Relaxed surfaces of MgZn2Se3 (Imm2)

Miller indices refer to the conventional cell with roughly a = 4.1 Å, b = 12.2 Å, c = 5.7 Å. A slab's termination, or an adsorbate's site, needn't be the most stable one. Unless it was free, the lattice is the bulk crystal's, which may come from another functional.

A (010) slab with O added as an adsorbate (Mg4OSe12Zn8), relaxed in r2SCAN+rVV10 with the first 16 atoms held:
25
Lattice="4.0478 5.7481 0 -4.0478 5.7481 0 0 0 24.5855" pbc="T T F"
Se 0 4.268 5.751
Se 0 10.016 5.751
Zn -2.024 3.208 6.434
Zn 2.024 3.208 6.434
Mg 0 5.67 7.88
Mg 0 11.418 7.88
Se -2.024 7.196 8.057
Se 2.024 7.196 8.057
Se 0 4.22 10.036
Se 0 9.968 10.036
Zn -2.024 8.562 10.111
Zn 2.024 8.562 10.111
Zn 0 5.688 11.974
Se -2.024 7.094 12.05
Se 2.024 7.094 12.05
Zn 0 11.436 11.974
Se 0.124 9.67 13.617
Se 0.018 4.284 14.016
Mg 2.188 8.369 14.287
Mg -2.037 8.526 14.448
O -0.782 9.915 15.212
Zn -0.211 5.967 15.689
Zn 3.652 5.874 15.971
Se -2.32 6.851 16.363
Se 1.715 7.164 16.457

A (010) slab with O added as an adsorbate (Mg4OSe12Zn8), relaxed in r2SCAN+rVV10 with the first 16 atoms held:
25
Lattice="4.0478 5.7481 0 -4.0478 5.7481 0 0 0 24.5855" pbc="T T F"
Se 0 4.268 5.751
Se 0 10.016 5.751
Zn -2.024 3.208 6.434
Zn 2.024 3.208 6.434
Mg 0 5.67 7.88
Mg 0 11.418 7.88
Se -2.024 7.196 8.057
Se 2.024 7.196 8.057
Se 0 4.22 10.036
Se 0 9.968 10.036
Zn -2.024 8.562 10.111
Zn 2.024 8.562 10.111
Zn 0 5.688 11.974
Se -2.024 7.094 12.05
Se 2.024 7.094 12.05
Zn 0 11.436 11.974
Se 0 9.624 13.785
Se 0 4.486 14.036
Mg -1.69 2.562 14.45
Mg 1.691 2.563 14.451
Zn 0 11.485 14.991
O 0.001 1.749 15.14
Zn 0 6.04 15.667
Se -1.239 7.677 16.814
Se 1.244 7.676 16.812

A (010) slab with O added as an adsorbate (Mg4OSe12Zn8), relaxed in r2SCAN+rVV10 with the first 16 atoms held:
25
Lattice="4.0478 5.7481 0 -4.0478 5.7481 0 0 0 24.5855" pbc="T T F"
Se 0 4.268 5.751
Se 0 10.016 5.751
Zn -2.024 3.208 6.434
Zn 2.024 3.208 6.434
Mg 0 5.67 7.88
Mg 0 11.418 7.88
Se -2.024 7.196 8.057
Se 2.024 7.196 8.057
Se 0 4.22 10.036
Se 0 9.968 10.036
Zn -2.024 8.562 10.111
Zn 2.024 8.562 10.111
Zn 0 5.688 11.974
Se -2.024 7.094 12.05
Se 2.024 7.094 12.05
Zn 0 11.436 11.974
Se -0.026 4.212 13.933
Se 0.09 10.165 14.083
Mg 1.998 8.465 14.215
Mg -1.927 8.632 14.199
Zn 0.317 0.491 15.63
Zn -0.162 5.746 15.728
Se -1.762 7.298 16.361
Se 2.397 7.232 16.496
O 1.506 5.677 16.556

A (010) slab with S added as an adsorbate (Mg4SSe12Zn8), relaxed in r2SCAN+rVV10 with the first 16 atoms held:
25
Lattice="4.0478 5.7481 0 -4.0478 5.7481 0 0 0 24.5855" pbc="T T F"
Se 0 4.268 5.751
Se 0 10.016 5.751
Zn -2.024 3.208 6.434
Zn 2.024 3.208 6.434
Mg 0 5.67 7.88
Mg 0 11.418 7.88
Se -2.024 7.196 8.057
Se 2.024 7.196 8.057
Se 0 4.22 10.036
Se 0 9.968 10.036
Zn -2.024 8.562 10.111
Zn 2.024 8.562 10.111
Zn 0 5.688 11.974
Se -2.024 7.094 12.05
Se 2.024 7.094 12.05
Zn 0 11.436 11.974
Se 0.014 4.189 13.887
Se -0.013 9.981 13.945
Mg -2.01 8.425 14.269
Mg 2.018 8.411 14.374
Zn -0.16 5.781 15.542
Zn -3.938 5.869 15.576
Se -2.02 6.975 16.362
S -0.913 1.867 16.491
Se 0.899 7.515 16.674
